Relaxed surfaces of NiPS (P213)

Miller indices refer to the conventional cell with roughly a = 5.6 Å. A slab's termination, or an adsorbate's site, needn't be the most stable one. Unless it was free, the lattice is the bulk crystal's, which may come from another functional.

A (100) slab with C added as an adsorbate (1 C, 8 Ni, 8 P and 8 S atoms), relaxed in RPBE with the first 16 atoms held:
25
Lattice="5.6023 0 0 0 5.6023 0 0 0 23.6331" pbc="T T F"
P 2.144 0.785 5.723
S 0.709 3.491 5.689
Ni 2.81 2.797 6.426
Ni 0.124 0.039 6.459
S 3.483 5.003 6.689
P 5.03 2.199 6.822
S 2.162 2.114 8.557
P 0.648 4.917 8.558
Ni 5.581 2.773 9.131
Ni 2.759 5.534 9.259
P 3.42 3.392 9.745
S 4.968 0.568 9.784
S 0.634 3.369 11.349
P 2.182 0.591 11.388
Ni 2.844 2.732 11.874
Ni 0.021 5.574 12.002
P 4.933 2.093 12.57
S 3.423 4.897 12.579
P 0.737 4.979 14.169
Ni 0.016 2.94 14.545
S 2.078 2.05 14.661
Ni 2.825 5.467 14.779
C 4.297 4.015 15.405
S 4.902 0.064 15.753
P 2.72 3.577 16.107

A (100) slab with C added as an adsorbate (1 C, 8 Ni, 8 P and 8 S atoms), relaxed in RPBE with the first 16 atoms held:
25
Lattice="5.6023 0 0 0 5.6023 0 0 0 23.6331" pbc="T T F"
P 2.144 0.785 5.723
S 0.709 3.491 5.689
Ni 2.81 2.797 6.426
Ni 0.124 0.039 6.459
S 3.483 5.003 6.689
P 5.03 2.199 6.822
S 2.162 2.114 8.557
P 0.648 4.917 8.558
Ni 5.581 2.773 9.131
Ni 2.759 5.534 9.259
P 3.42 3.392 9.745
S 4.968 0.568 9.784
S 0.634 3.369 11.349
P 2.182 0.591 11.388
Ni 2.844 2.732 11.874
Ni 0.021 5.574 12.002
P 4.957 2.101 12.601
S 3.39 4.878 12.607
P 0.52 4.931 14.219
Ni 5.466 2.796 14.687
Ni 2.661 5.378 14.793
S 1.942 2.162 15.152
C 2.921 3.521 15.424
S 4.817 0.55 15.463
P 4.339 3.848 16.339

A (100) slab with C added as an adsorbate (1 C, 8 Ni, 8 P and 8 S atoms), relaxed in RPBE with the first 16 atoms held:
25
Lattice="5.6023 0 0 0 5.6023 0 0 0 23.6331" pbc="T T F"
P 2.144 0.785 5.723
S 0.709 3.491 5.689
Ni 2.81 2.797 6.426
Ni 0.124 0.039 6.459
S 3.483 5.003 6.689
P 5.03 2.199 6.822
S 2.162 2.114 8.557
P 0.648 4.917 8.558
Ni 5.581 2.773 9.131
Ni 2.759 5.534 9.259
P 3.42 3.392 9.745
S 4.968 0.568 9.784
S 0.634 3.369 11.349
P 2.182 0.591 11.388
Ni 2.844 2.732 11.874
Ni 0.021 5.574 12.002
P 4.972 2.125 12.618
S 3.368 4.855 12.634
P 0.538 4.984 14.155
Ni 2.628 0.227 14.493
Ni 5.53 2.803 14.696
S 4.758 0.651 15.224
S 1.854 1.938 15.739
C 3.147 2.854 16.167
P 4.475 3.611 16.692

A (100) slab (8 Ni, 8 P and 8 S atoms), relaxed in RPBE with the first 16 atoms held:
24
Lattice="5.6023 0 0 0 5.6023 0 0 0 23.6331" pbc="T T F"
P 2.144 0.785 5.723
S 0.709 3.491 5.689
Ni 2.81 2.797 6.426
Ni 0.124 0.039 6.459
S 3.483 5.003 6.689
P 5.03 2.199 6.822
S 2.162 2.114 8.557
P 0.648 4.917 8.558
Ni 5.581 2.773 9.131
Ni 2.759 5.534 9.259
P 3.42 3.392 9.745
S 4.968 0.568 9.784
S 0.634 3.369 11.349
P 2.182 0.591 11.388
Ni 2.844 2.732 11.874
Ni 0.021 5.574 12.002
P 4.952 2.116 12.575
S 3.44 4.914 12.576
P 0.573 4.995 14.316
S 2.12 2.197 14.452
Ni 5.478 2.835 14.676
Ni 2.792 5.592 14.709
S 4.891 0.687 15.441
P 3.459 3.582 15.411

A (100) slab with O added as an adsorbate (8 Ni, 1 O, 8 P and 8 S atoms), relaxed in RPBE with the first 16 atoms held:
25
Lattice="5.6023 0 0 0 5.6023 0 0 0 23.6331" pbc="T T F"
P 2.144 0.785 5.723
S 0.709 3.491 5.689
Ni 2.81 2.797 6.426
Ni 0.124 0.039 6.459
S 3.483 5.003 6.689
P 5.03 2.199 6.822
S 2.162 2.114 8.557
P 0.648 4.917 8.558
Ni 5.581 2.773 9.131
Ni 2.759 5.534 9.259
P 3.42 3.392 9.745
S 4.968 0.568 9.784
S 0.634 3.369 11.349
P 2.182 0.591 11.388
Ni 2.844 2.732 11.874
Ni 0.021 5.574 12.002
P 4.956 2.116 12.563
S 3.449 4.923 12.565
S 2.101 2.19 14.283
P 0.582 5.02 14.311
Ni 5.514 2.842 14.631
Ni 2.789 0.045 14.664
S 4.891 0.73 15.428
P 3.483 3.614 15.405
O 3.343 3.406 16.886

A (100) slab with O added as an adsorbate (8 Ni, 1 O, 8 P and 8 S atoms), relaxed in RPBE with the first 16 atoms held:
25
Lattice="5.6023 0 0 0 5.6023 0 0 0 23.6331" pbc="T T F"
P 2.144 0.785 5.723
S 0.709 3.491 5.689
Ni 2.81 2.797 6.426
Ni 0.124 0.039 6.459
S 3.483 5.003 6.689
P 5.03 2.199 6.822
S 2.162 2.114 8.557
P 0.648 4.917 8.558
Ni 5.581 2.773 9.131
Ni 2.759 5.534 9.259
P 3.42 3.392 9.745
S 4.968 0.568 9.784
S 0.634 3.369 11.349
P 2.182 0.591 11.388
Ni 2.844 2.732 11.874
Ni 0.021 5.574 12.002
P 4.961 2.111 12.579
S 3.437 4.915 12.598
P 0.567 4.985 14.214
S 2.104 2.242 14.305
Ni 2.719 0.052 14.661
Ni 5.578 2.752 14.675
S 4.906 0.617 15.391
P 2.832 3.733 15.757
O 4.309 3.309 16.027
